Relaxed structures from a DFT study of these cases:
- an O vacancy near the interface of amorphous Al2O3 on bixbyite In2O3(001)
- an O vacancy with added N near the interface of amorphous Al2O3 on bixbyite In2O3(001)

They can include metastable forms and reference structures, such as a clean host or a free molecule. Learned potentials proposed many of the starting structures, and made any amorphous part.

A periodic cell (Al44In48NO137, charge +3), relaxed in r2SCAN:
230
Lattice="10.1571 0 0 0 10.1571 0 0 0 26.5713" pbc="T T T"
O 6.478 4.035 0.098
O 1.937 4.532 0.269
O 3.844 9.415 0.344
In 2.612 7.746 0.952
In 7.845 2.683 1.111
In 0.055 4.942 1.091
In 7.579 7.735 1.149
In 0.169 9.812 1.079
In 2.678 2.78 1.237
In 5.294 5.434 1.217
In 5.252 0.539 1.254
O 9.28 1.233 2.09
O 1.157 6.431 2.142
O 6.287 9.081 2.128
O 4.176 4.025 2.211
O 3.965 6.785 2.312
O 1.683 9.156 2.405
O 3.635 1.328 2.542
O 8.708 4.126 2.474
O 6.746 6.322 2.501
O 9.043 8.647 2.465
O 6.474 1.732 2.612
O 1.341 3.632 2.668
In 7.798 0.124 3.318
In 2.63 5.244 3.303
In 4.901 2.681 3.747
In 9.949 2.672 3.671
In 0.457 7.763 3.652
In 5.485 7.754 3.652
In 2.639 0.157 3.981
In 7.768 5.229 4.041
O 3.988 8.734 4.749
O 1.331 1.715 4.826
O 6.422 3.686 4.827
O 9.084 6.813 4.799
O 6.768 9.199 4.85
O 8.719 1.273 4.867
O 3.641 4.153 4.894
O 1.717 6.362 4.878
O 6.303 6.451 5.225
O 1.234 9.118 5.207
O 4.082 1.348 5.274
O 9.191 4.04 5.253
In 0.141 0.512 6.202
In 2.673 2.723 6.201
In 7.763 2.71 6.21
In 5.204 4.917 6.214
In 0.146 5.595 6.201
In 2.664 7.791 6.194
In 7.739 7.793 6.189
In 5.221 9.986 6.185
O 6.322 1.383 7.192
O 1.262 4.073 7.207
O 4.101 6.463 7.197
O 9.173 9.14 7.166
O 3.642 9.224 7.542
O 1.707 1.306 7.578
O 9.103 1.754 7.64
O 6.793 4.151 7.564
O 8.732 6.388 7.555
O 1.341 6.838 7.645
O 6.413 8.774 7.628
O 4.012 3.689 7.667
In 7.751 0.195 8.371
In 2.685 5.273 8.404
In 0.492 2.732 8.727
In 5.577 2.753 8.744
In 4.864 7.822 8.722
In 9.958 7.819 8.714
In 2.693 0.203 9.07
In 7.78 5.267 9.069
O 6.423 6.857 9.844
O 4.023 1.795 9.927
O 9.134 3.699 9.878
O 1.335 8.791 9.88
O 8.74 9.27 9.924
O 6.815 1.337 9.952
O 1.724 4.178 9.988
O 3.636 6.415 9.969
O 1.271 1.412 10.348
O 6.378 4.105 10.344
O 9.212 6.47 10.333
O 4.095 9.194 10.329
In 5.218 0.6 11.245
In 7.768 7.826 11.208
In 0.154 10.038 11.248
In 2.668 2.747 11.305
In 7.8 2.748 11.259
In 0.172 4.923 11.274
In 5.252 5.675 11.253
In 2.669 7.85 11.262
O 6.363 9.242 12.139
O 4.132 4.119 12.172
O 9.245 1.438 12.39
O 1.235 6.464 12.391
O 8.776 4.149 12.631
O 9.139 8.79 12.603
O 6.449 1.813 12.704
O 6.769 6.508 12.668
O 4.015 6.959 12.697
O 1.699 9.245 12.676
O 3.645 1.372 12.841
O 1.389 3.69 12.797
In 7.816 0.167 13.34
In 2.748 5.322 13.421
In 4.914 2.818 13.722
In 5.481 8.078 13.695
In 0.431 7.825 13.794
In 10.023 2.764 13.947
In 8.002 5.425 14.039
In 2.572 0.162 14.243
O 3.925 4.274 14.845
O 6.985 9.082 14.835
O 8.893 7.088 14.878
O 4.226 9.28 14.957
O 1.093 1.416 15.138
O 8.729 0.94 15.263
O 9.267 4.184 15.343
N 6.089 5.49 15.302
O 2.226 6.257 15.316
O 6.382 2.737 15.365
O 5.42 6.504 15.385
O 1.165 8.874 15.513
Al 7.995 8.192 15.94
Al 0.039 0.116 16.143
Al 7.272 1.409 16.125
Al 3.105 4.885 16.343
O 1.603 3.857 16.392
O 3.363 1.206 16.494
Al 6.055 4.026 16.507
Al 4.482 10.035 16.527
Al 0.061 4.759 16.715
Al 1.677 7.247 16.702
Al 1.87 2.098 16.816
O 6.105 0.371 16.982
O 9.135 9.037 16.987
O 0.112 6.476 17.18
O 6.969 7.531 17.236
O 4.513 3.894 17.254
O 7.428 4.764 17.416
O 0.634 1.015 17.587
O 7.606 2.078 17.713
O 2.924 6.075 17.721
O 4.3 8.883 17.914
O 1.464 8.358 18.133
O 9.814 4.022 18.365
Al 7.477 6.256 18.352
Al 9.838 8.089 18.401
Al 8.127 3.496 18.542
Al 5.824 8.152 18.523
O 2.304 2.815 18.561
Al 6.579 0.863 18.72
Al 4.042 3.001 18.675
Al 2.873 8.876 19.014
Al 0.747 0.682 19.347
O 4.971 1.628 19.337
O 5.979 6.512 19.287
O 8.771 6.914 19.404
O 6.722 9.361 19.402
Al 1.036 3.665 19.476
Al 3.264 5.907 19.489
O 9.715 9.486 19.635
O 2.478 0.276 19.72
O 6.934 3.842 19.759
O 4.192 4.349 19.786
O 7.675 1.318 20.125
O 3.373 7.602 20.066
O 0.251 2.206 20.206
O 1.735 5.17 20.251
Al 5.929 5.234 20.657
Al 8.206 9.784 20.678
Al 3.976 0.94 20.853
Al 6.584 2.485 21.018
Al 8.535 6.752 21.262
O 4.364 5.942 21.452
O 3.145 2.412 21.576
Al 3.864 4.126 21.647
Al 9.338 2.189 21.685
O 7.291 5.658 21.686
O 7.811 8.34 21.737
O 5.583 1.164 21.769
O 3.754 9.524 21.787
O 5.572 3.789 21.851
Al 3.933 7.653 21.934
O 9.192 0.453 22.033
Al 1.582 5.878 21.994
O 9.959 5.996 22.02
O 7.851 2.909 22.168
O 0.207 3.347 22.563
O 2.531 4.523 22.746
O 2.314 7.337 22.66
O 1.484 0.902 22.94
Al 1.864 2.735 22.912
Al 6.913 4.109 23.184
Al 2.94 10.085 23.217
Al 6.865 8.24 23.326
O 5.139 7.721 23.357
Al 0.01 10.154 23.433
Al 5.705 1.105 23.528
Al 9.823 4.848 23.459
O 0.079 8.478 23.922
O 6.882 9.96 23.994
O 6.088 5.369 24.108
O 4.075 0.884 24.151
O 6.151 2.66 24.196
O 8.351 4.573 24.26
O 0.887 5.759 24.397
O 7.909 7.32 24.397
Al 1.718 7.656 24.495
O 2.454 9.29 24.648
O 1.692 3.049 24.666
O 9.485 1.006 24.78
Al 4.792 6.343 24.791
Al 2.343 4.818 25.16
O 4.112 4.519 25.299
Al 7.4 5.764 25.294
O 3.088 6.721 25.296
Al 7.903 0.322 25.384
Al 9.392 7.737 25.389
Al 0.455 2.191 25.612
Al 5.253 3.208 25.617
Al 3.187 0.423 25.771
O 5.962 6.719 26.23
O 0.858 7.967 26.27
O 8.596 9.117 26.303
O 6.913 1.158 26.509
O 4.189 1.962 26.453
O 8.747 6.315 26.526
O 1.561 1.099 26.555
O 9.582 3.199 26.561

A periodic cell (Al44In48NO137, charge +3, net moment 2 μB), relaxed in r2SCAN:
230
Lattice="10.1571 0 0 0 10.1571 0 0 0 26.5713" pbc="T T T"
O 6.478 4.031 0.102
O 1.938 4.533 0.269
O 3.844 9.414 0.342
In 2.613 7.746 0.952
In 7.846 2.681 1.112
In 0.055 4.941 1.09
In 7.579 7.734 1.148
In 0.17 9.812 1.079
In 2.679 2.779 1.236
In 5.294 5.433 1.215
In 5.252 0.538 1.253
O 9.28 1.232 2.091
O 1.156 6.43 2.142
O 6.287 9.08 2.129
O 4.176 4.024 2.211
O 3.965 6.783 2.311
O 1.683 9.154 2.405
O 3.635 1.326 2.542
O 8.709 4.124 2.474
O 6.746 6.32 2.501
O 9.042 8.646 2.466
O 6.474 1.73 2.613
O 1.341 3.629 2.668
In 7.797 0.121 3.318
In 2.629 5.242 3.301
In 4.899 2.678 3.746
In 9.949 2.67 3.671
In 0.456 7.76 3.652
In 5.484 7.751 3.651
In 2.638 0.154 3.98
In 7.766 5.226 4.041
O 3.986 8.73 4.749
O 1.329 1.71 4.826
O 6.42 3.682 4.828
O 9.082 6.81 4.801
O 8.717 1.27 4.868
O 3.639 4.15 4.893
O 1.716 6.358 4.878
O 6.766 9.196 4.852
O 6.302 6.447 5.224
O 1.233 9.115 5.207
O 4.082 1.344 5.274
O 9.188 4.037 5.254
In 0.138 0.507 6.202
In 2.671 2.719 6.199
In 7.761 2.705 6.211
In 5.202 4.913 6.213
In 0.143 5.591 6.2
In 2.663 7.788 6.194
In 7.737 7.789 6.19
In 5.219 9.981 6.186
O 6.321 1.376 7.195
O 1.259 4.068 7.204
O 4.101 6.46 7.196
O 9.169 9.136 7.168
O 3.64 9.22 7.543
O 1.704 1.302 7.577
O 9.1 1.748 7.641
O 6.79 4.146 7.567
O 8.727 6.383 7.56
O 1.337 6.834 7.644
O 6.412 8.766 7.633
O 4.011 3.684 7.664
In 7.748 0.19 8.376
In 2.684 5.269 8.398
In 0.489 2.727 8.726
In 5.573 2.748 8.744
In 4.862 7.819 8.726
In 9.954 7.814 8.714
In 2.69 0.2 9.07
In 7.776 5.26 9.073
O 4.02 1.792 9.925
O 9.129 3.689 9.882
O 6.42 6.854 9.867
O 1.329 8.788 9.878
O 8.736 9.262 9.928
O 6.808 1.33 9.957
O 1.724 4.172 9.98
O 3.634 6.411 9.962
O 1.266 1.406 10.348
O 6.376 4.1 10.347
O 9.207 6.461 10.338
O 4.091 9.193 10.33
In 7.772 7.818 11.22
In 0.15 10.034 11.25
In 5.208 0.6 11.254
In 2.667 2.742 11.304
In 7.79 2.738 11.265
In 0.172 4.912 11.267
In 5.245 5.666 11.256
In 2.662 7.846 11.255
O 6.358 9.229 12.136
O 4.13 4.12 12.171
O 9.232 1.428 12.393
O 1.231 6.462 12.385
O 8.77 4.141 12.632
O 9.141 8.78 12.61
O 6.437 1.804 12.718
O 6.767 6.485 12.716
O 4.011 6.956 12.68
O 1.702 9.248 12.675
O 3.643 1.376 12.834
O 1.364 3.684 12.773
In 7.808 0.153 13.348
In 2.734 5.314 13.417
In 4.904 2.833 13.74
In 5.451 8.087 13.688
In 0.455 7.829 13.801
In 10.017 2.76 13.944
In 8.058 5.444 14.037
In 2.566 0.183 14.242
O 3.771 4.176 14.835
O 6.977 9.038 14.825
O 8.924 7.092 14.892
O 4.223 9.301 14.947
O 1.083 1.428 15.141
O 8.72 0.931 15.26
O 9.247 4.192 15.348
N 6.068 5.554 15.282
O 2.193 6.267 15.308
O 5.282 6.497 15.342
O 6.418 2.779 15.356
O 1.167 8.89 15.517
Al 7.996 8.181 15.948
Al 0.036 0.118 16.149
Al 7.28 1.438 16.126
Al 3.075 4.878 16.326
O 1.562 3.866 16.421
O 3.363 1.216 16.487
Al 6.127 4.073 16.496
Al 4.486 10.046 16.52
Al 0.031 4.764 16.742
Al 1.67 7.246 16.707
Al 1.869 2.108 16.817
O 6.109 0.393 16.964
O 9.133 9.04 16.991
O 4.568 3.935 17.225
O 0.101 6.484 17.2
O 6.978 7.524 17.245
O 7.478 4.762 17.447
O 0.638 1.021 17.59
O 7.624 2.083 17.717
O 2.92 6.073 17.71
O 4.31 8.889 17.904
O 1.468 8.362 18.134
O 9.822 4.021 18.395
Al 7.492 6.261 18.366
Al 9.84 8.092 18.406
Al 5.831 8.15 18.521
O 2.338 2.826 18.552
Al 4.08 3.023 18.642
Al 8.14 3.487 18.575
Al 6.587 0.869 18.712
Al 2.884 8.879 19.005
Al 0.754 0.679 19.348
O 4.982 1.638 19.325
O 5.99 6.515 19.293
O 8.779 6.923 19.419
O 6.727 9.367 19.393
Al 1.063 3.658 19.478
Al 3.272 5.909 19.48
O 9.72 9.489 19.637
O 2.488 0.279 19.712
O 6.93 3.838 19.771
O 4.209 4.357 19.775
O 7.683 1.324 20.123
O 3.389 7.605 20.054
O 0.271 2.202 20.211
O 1.753 5.168 20.253
Al 5.931 5.235 20.66
Al 8.209 9.787 20.677
Al 3.976 0.948 20.84
Al 6.585 2.486 21.021
Al 8.539 6.756 21.27
O 4.365 5.944 21.451
O 3.144 2.417 21.57
Al 3.865 4.129 21.64
Al 9.344 2.19 21.684
O 7.295 5.658 21.69
O 7.811 8.345 21.737
O 5.583 1.165 21.764
O 3.756 9.528 21.78
O 5.571 3.79 21.857
Al 3.937 7.656 21.929
O 9.194 0.455 22.033
Al 1.589 5.878 21.992
O 9.966 5.997 22.021
O 7.855 2.907 22.171
O 0.211 3.349 22.563
O 2.537 4.524 22.75
O 2.317 7.34 22.655
O 1.486 0.905 22.939
Al 1.868 2.738 22.911
Al 6.916 4.11 23.184
Al 2.944 10.087 23.212
Al 6.866 8.244 23.326
O 5.142 7.723 23.355
Al 0.013 10.155 23.432
Al 5.706 1.108 23.524
Al 9.828 4.849 23.459
O 0.082 8.479 23.921
O 6.883 9.963 23.992
O 4.076 0.887 24.148
O 6.091 5.37 24.109
O 6.154 2.66 24.197
O 8.355 4.576 24.26
O 0.89 5.762 24.398
O 7.911 7.324 24.396
Al 1.721 7.657 24.491
O 2.458 9.291 24.644
O 1.694 3.05 24.666
O 9.487 1.006 24.78
Al 4.795 6.345 24.791
Al 2.346 4.819 25.16
O 4.115 4.52 25.304
Al 7.404 5.768 25.292
O 3.091 6.723 25.294
Al 7.904 0.323 25.382
Al 9.395 7.74 25.388
Al 0.456 2.192 25.611
Al 5.256 3.207 25.618
Al 3.188 0.423 25.768
O 5.965 6.721 26.23
O 0.86 7.971 26.27
O 8.597 9.118 26.303
O 6.914 1.156 26.511
O 4.191 1.96 26.452
O 8.749 6.317 26.525
O 1.562 1.098 26.554
O 9.584 3.197 26.561

A periodic cell (Al44In48NO137, charge -1), relaxed in r2SCAN:
230
Lattice="10.1571 0 0 0 10.1571 0 0 0 26.5713" pbc="T T T"
O 6.547 4.002 0.137
O 1.949 4.52 0.19
O 3.865 9.414 0.331
In 2.644 7.716 0.921
In 0.089 4.934 1.031
In 7.874 2.662 1.146
In 7.587 7.711 1.14
In 0.201 9.791 1.073
In 2.705 2.797 1.184
In 5.297 5.391 1.186
In 5.261 0.531 1.257
O 9.304 1.208 2.099
O 1.179 6.408 2.126
O 6.298 9.065 2.128
O 4.192 4.002 2.224
O 3.984 6.759 2.299
O 1.711 9.126 2.407
O 3.64 1.319 2.529
O 8.752 4.121 2.477
O 6.754 6.292 2.499
O 9.06 8.622 2.463
O 6.488 1.704 2.629
O 1.367 3.611 2.642
In 7.817 0.093 3.329
In 2.643 5.22 3.305
In 0.475 7.733 3.649
In 9.978 2.663 3.676
In 5.5 7.723 3.652
In 4.902 2.656 3.758
In 2.65 0.135 3.979
In 7.779 5.206 4.044
O 3.993 8.7 4.741
O 1.344 1.692 4.824
O 6.434 3.66 4.816
O 9.094 6.791 4.795
O 6.777 9.163 4.845
O 8.738 1.255 4.86
O 3.647 4.123 4.898
O 1.723 6.338 4.872
O 6.31 6.419 5.223
O 1.24 9.096 5.202
O 4.084 1.313 5.266
O 9.202 4.018 5.252
In 0.148 0.485 6.224
In 2.681 2.692 6.228
In 7.772 2.684 6.229
In 5.215 4.884 6.239
In 0.147 5.572 6.228
In 2.665 7.765 6.218
In 7.745 7.762 6.21
In 5.221 9.95 6.204
O 6.331 1.351 7.161
O 1.268 4.04 7.199
O 4.096 6.432 7.191
O 9.175 9.107 7.171
O 8.723 6.352 7.549
O 3.633 9.199 7.536
O 1.715 1.27 7.575
O 9.118 1.718 7.631
O 6.798 4.122 7.551
O 1.327 6.81 7.644
O 6.402 8.738 7.616
O 4.024 3.654 7.665
In 7.749 0.157 8.405
In 2.684 5.24 8.441
In 0.501 2.696 8.77
In 5.575 2.703 8.783
In 4.858 7.792 8.763
In 9.941 7.783 8.774
In 2.675 0.168 9.113
In 7.762 5.25 9.102
O 9.115 3.669 9.843
O 6.418 6.837 9.847
O 6.799 1.291 9.912
O 4.012 1.739 9.923
O 1.325 8.761 9.886
O 8.718 9.211 9.943
O 1.717 4.125 9.976
O 3.63 6.394 9.961
O 6.367 4.075 10.305
O 9.188 6.439 10.329
O 4.084 9.16 10.312
O 1.254 1.365 10.357
In 5.191 0.538 11.334
In 7.804 2.722 11.282
In 0.15 4.887 11.3
In 5.257 5.63 11.306
In 2.674 7.835 11.312
In 7.725 7.795 11.321
In 0.114 10.002 11.325
In 2.693 2.688 11.368
O 4.132 4.072 12.161
O 6.272 9.133 12.236
O 1.226 6.451 12.338
O 9.19 1.381 12.384
O 6.431 1.79 12.567
O 8.791 4.14 12.613
O 6.793 6.377 12.643
O 1.362 3.658 12.743
O 4.013 6.903 12.689
O 9.098 8.773 12.666
O 1.684 9.214 12.667
O 3.653 1.357 12.858
In 2.715 5.289 13.39
In 7.648 0.166 13.45
In 0.398 7.737 13.837
In 5.03 2.85 13.854
In 9.987 2.76 13.935
In 5.478 7.772 13.971
In 7.853 5.27 14.179
In 2.559 0.132 14.268
O 3.752 4.28 14.828
O 8.904 6.964 14.905
O 6.984 8.967 14.871
N 6.72 3.65 14.964
O 4.127 9.115 15.026
O 1.103 1.481 15.116
O 5.86 1.225 15.155
O 8.712 1.152 15.202
O 2.083 6.354 15.244
O 9.455 4.207 15.368
O 5.949 6.291 15.385
O 1.104 8.965 15.439
Al 7.27 2.084 15.748
Al 7.994 8.092 15.938
Al 4.778 0.233 16.07
Al 10.137 0.228 16.097
Al 5.997 4.77 16.21
Al 3.099 5.018 16.301
O 3.379 1.265 16.358
O 1.66 3.962 16.544
Al 1.719 7.401 16.662
Al 1.923 2.161 16.771
Al 0.101 4.835 16.777
O 9.133 9.092 16.91
O 4.62 4.144 17.163
O 0.183 6.569 17.269
O 7.472 4.924 17.373
O 7.072 7.682 17.381
O 0.613 1.137 17.549
O 7.348 2.109 17.545
O 5.632 10.005 17.536
O 3.032 6.302 17.594
O 1.441 8.611 18
Al 9.839 8.146 18.329
Al 8.01 3.54 18.394
O 9.784 4.009 18.397
Al 7.46 6.34 18.389
Al 5.868 8.458 18.473
O 2.424 2.801 18.572
Al 4.143 3.239 18.583
Al 6.548 0.89 18.693
O 4.192 8.24 18.973
O 5.939 6.511 19.238
Al 0.734 0.723 19.276
Al 3.805 6.43 19.287
Al 2.579 8.77 19.307
O 5.018 1.852 19.395
O 8.77 6.979 19.437
Al 1.086 3.597 19.474
O 6.825 9.446 19.576
O 9.729 9.53 19.627
O 6.905 3.933 19.701
O 4.196 4.593 19.712
O 2.426 0.29 19.798
O 7.709 1.465 20.044
O 2.187 7.264 20.12
O 0.268 2.182 20.212
O 1.808 4.724 20.642
Al 5.894 5.286 20.595
Al 8.215 9.873 20.658
Al 3.931 1.021 20.768
Al 6.483 2.573 20.902
O 4.372 6.35 21.204
Al 8.494 6.829 21.233
Al 1.548 6.319 21.446
O 3.09 2.433 21.544
Al 3.612 4.231 21.492
Al 9.29 2.288 21.623
O 5.546 1.215 21.737
O 7.247 5.723 21.691
O 5.431 3.935 21.782
O 7.847 8.409 21.798
O 3.733 9.486 21.777
O 9.138 0.551 22.044
O 9.992 6.176 21.951
O 7.769 2.992 22.085
Al 3.994 7.728 22.217
O 0.201 3.392 22.579
O 2.349 7.306 22.753
Al 1.887 2.807 22.919
O 1.466 0.936 22.952
Al 6.896 4.234 23.072
O 2.796 4.471 23.079
Al 2.92 10.146 23.189
Al 10.139 0.053 23.404
Al 9.936 4.981 23.362
Al 6.917 8.306 23.351
Al 5.708 1.183 23.48
O 5.199 7.757 23.528
O 0.098 8.541 23.933
O 6.877 10.021 23.998
O 4.087 0.906 24.126
O 8.408 4.693 24.123
O 6.152 2.726 24.165
O 6.093 5.39 24.152
O 7.935 7.376 24.422
O 0.866 5.84 24.496
Al 1.738 7.637 24.48
O 2.502 9.287 24.617
O 1.689 3.002 24.694
O 9.472 1.012 24.797
Al 4.84 6.366 24.906
Al 2.411 4.778 25.024
Al 7.479 5.79 25.243
O 3.133 6.77 25.349
Al 7.903 0.33 25.393
Al 9.438 7.759 25.386
Al 0.452 2.178 25.612
Al 5.321 3.221 25.633
O 4.204 4.596 25.559
Al 3.212 0.416 25.743
O 6.044 6.739 26.281
O 0.873 8.034 26.299
O 8.598 9.123 26.314
O 4.226 1.955 26.436
O 6.919 1.163 26.524
O 8.793 6.319 26.516
O 1.576 1.084 26.556
O 9.577 3.178 26.564

A periodic cell (Al44In48NO137, net moment 1 μB), relaxed in r2SCAN:
230
Lattice="10.1571 0 0 0 10.1571 0 0 0 26.5713" pbc="T T T"
O 6.49 4.041 0.132
O 1.999 4.522 0.293
O 3.904 9.499 0.35
In 2.705 7.797 0.955
In 7.9 2.716 1.115
In 0.11 4.973 1.101
In 7.627 7.777 1.143
In 0.237 9.861 1.066
In 5.319 0.597 1.246
In 2.728 2.787 1.256
In 5.381 5.453 1.275
O 9.336 1.264 2.089
O 1.224 6.455 2.139
O 6.329 9.114 2.132
O 4.221 4.05 2.233
O 4.03 6.81 2.334
O 1.74 9.188 2.408
O 3.685 1.345 2.549
O 8.754 4.152 2.481
O 6.823 6.362 2.53
O 9.096 8.68 2.468
O 6.526 1.758 2.625
O 1.382 3.65 2.686
In 7.841 0.135 3.325
In 2.677 5.26 3.32
In 9.989 2.685 3.691
In 0.494 7.771 3.652
In 5.537 7.778 3.675
In 4.934 2.686 3.77
In 2.68 0.16 3.997
In 7.803 5.234 4.068
O 1.359 1.703 4.825
O 6.456 3.688 4.828
O 9.117 6.819 4.804
O 4.011 8.728 4.76
O 8.754 1.277 4.863
O 3.669 4.144 4.903
O 1.739 6.364 4.881
O 6.803 9.199 4.857
O 6.325 6.444 5.235
O 1.258 9.113 5.206
O 4.11 1.338 5.276
O 9.212 4.037 5.261
In 0.158 0.49 6.221
In 2.693 2.706 6.222
In 7.781 2.697 6.236
In 5.227 4.904 6.243
In 0.162 5.592 6.228
In 2.675 7.78 6.224
In 7.76 7.781 6.216
In 5.233 9.965 6.218
O 6.343 1.36 7.174
O 1.275 4.047 7.182
O 4.106 6.444 7.196
O 9.189 9.114 7.184
O 3.643 9.204 7.545
O 1.724 1.273 7.569
O 9.12 1.714 7.626
O 6.795 4.126 7.56
O 8.724 6.357 7.557
O 6.411 8.74 7.632
O 4.03 3.663 7.665
O 1.332 6.82 7.654
In 7.757 0.159 8.407
In 2.691 5.243 8.425
In 0.503 2.691 8.742
In 5.569 2.704 8.781
In 4.863 7.792 8.768
In 9.931 7.776 8.781
In 2.668 0.155 9.105
In 7.75 5.25 9.101
O 9.103 3.648 9.816
O 6.788 1.278 9.922
O 4.014 1.717 9.909
O 1.721 4.107 9.937
O 6.405 6.83 9.887
O 1.317 8.747 9.895
O 3.633 6.383 9.96
O 8.704 9.207 9.959
O 1.235 1.343 10.344
O 6.362 4.075 10.318
O 9.151 6.434 10.344
O 4.075 9.145 10.319
In 0.148 4.862 11.23
In 5.185 0.519 11.334
In 2.682 2.664 11.321
In 7.781 2.693 11.258
In 5.239 5.625 11.321
In 2.671 7.81 11.299
In 7.693 7.794 11.338
In 0.112 9.976 11.318
O 4.106 4.055 12.119
O 1.213 6.413 12.279
O 6.251 9.122 12.265
O 9.181 1.35 12.406
O 8.786 4.104 12.545
O 6.43 1.775 12.598
O 1.312 3.611 12.662
O 3.973 6.87 12.706
O 9.102 8.737 12.672
O 1.671 9.178 12.685
O 3.628 1.314 12.819
O 6.714 6.434 12.752
In 2.675 5.22 13.336
In 7.653 0.113 13.404
In 4.957 2.803 13.829
In 0.445 7.689 13.815
In 9.996 2.715 13.888
In 7.961 5.265 14.049
In 5.357 7.688 14.104
In 2.537 0.134 14.245
O 3.439 3.963 14.76
N 6.385 4.105 14.757
O 8.876 6.966 14.854
O 6.948 8.956 14.952
O 4.102 9.146 15.027
O 1.062 1.446 15.107
O 1.957 6.35 15.143
O 5.78 1.326 15.203
O 8.677 0.874 15.272
O 9.373 4.156 15.277
O 1.089 8.911 15.489
O 4.906 6.175 15.638
Al 8.065 8.076 15.955
Al 0.018 0.155 16.125
Al 4.696 0.229 16.122
Al 7.17 0.965 16.184
Al 3.155 5.056 16.15
Al 5.828 4.854 16.327
O 3.314 1.207 16.427
O 1.607 3.976 16.55
Al 1.605 7.368 16.623
Al 0.047 4.813 16.672
Al 1.889 2.173 16.754
O 9.117 9.071 16.99
O 4.516 4.038 17.179
O 0.043 6.544 17.188
O 7.336 4.913 17.333
O 7.06 7.532 17.289
O 6.039 10.1 17.291
O 2.798 6.222 17.53
O 0.629 1.072 17.554
O 7.384 1.994 17.61
O 1.429 8.454 18.113
O 9.634 3.939 18.218
Al 7.905 3.508 18.293
Al 7.553 6.292 18.415
Al 9.835 8.128 18.403
Al 5.93 8.298 18.511
O 2.35 2.74 18.552
Al 4.066 3.145 18.605
O 4.265 8.634 18.567
Al 6.542 0.855 18.813
Al 2.866 5.837 19.214
Al 0.771 0.676 19.294
Al 0.909 3.559 19.255
Al 2.735 8.733 19.27
O 4.973 1.756 19.358
O 6.134 6.626 19.382
O 8.854 6.949 19.464
O 6.848 9.399 19.557
O 6.886 3.914 19.678
O 4.043 4.544 19.742
O 9.729 9.516 19.653
O 2.425 0.232 19.86
O 1.46 5.048 19.987
O 7.711 1.421 20.131
O 0.244 2.175 20.153
O 2.535 7.254 20.286
Al 5.983 5.394 20.667
Al 8.238 9.831 20.692
Al 3.957 0.985 20.795
Al 6.548 2.586 20.955
Al 8.6 6.812 21.278
Al 9.282 2.247 21.573
O 3.193 2.487 21.581
Al 3.862 4.27 21.57
O 4.546 6.133 21.555
Al 1.68 6.204 21.612
O 5.579 1.227 21.739
O 7.401 5.656 21.73
O 5.564 3.905 21.797
O 7.876 8.379 21.814
O 3.819 9.482 21.797
O 9.204 0.523 22.046
O 10.094 6.194 22.024
O 7.814 2.957 22.136
Al 4.048 7.684 22.207
O 0.165 3.392 22.488
O 2.412 4.711 22.47
Al 1.843 2.861 22.77
O 2.417 7.381 22.837
O 1.539 0.981 22.948
Al 7.015 4.244 23.113
Al 2.989 10.152 23.204
Al 0.055 0.091 23.416
Al 10.021 4.968 23.393
Al 6.958 8.33 23.384
Al 5.77 1.205 23.484
O 5.237 7.804 23.574
O 0.147 8.586 23.963
O 6.949 10.056 23.995
O 4.153 0.93 24.137
O 6.21 2.748 24.176
O 8.501 4.701 24.181
O 6.187 5.416 24.17
O 7.986 7.409 24.454
Al 1.792 7.72 24.535
O 1.695 3.218 24.556
O 0.921 5.891 24.554
O 2.53 9.365 24.662
O 9.543 1.087 24.787
Al 4.881 6.394 24.876
O 4.13 4.598 25.207
Al 2.361 4.916 25.207
Al 7.541 5.824 25.269
Al 7.974 0.392 25.382
Al 9.486 7.807 25.409
O 3.17 6.82 25.46
Al 0.52 2.301 25.556
Al 5.29 3.296 25.569
Al 3.266 0.496 25.748
O 6.057 6.745 26.298
O 0.914 8.096 26.332
O 8.65 9.182 26.315
O 4.252 2.039 26.436
O 1.636 1.212 26.512
O 6.982 1.197 26.525
O 9.63 3.256 26.555
O 8.833 6.366 26.552
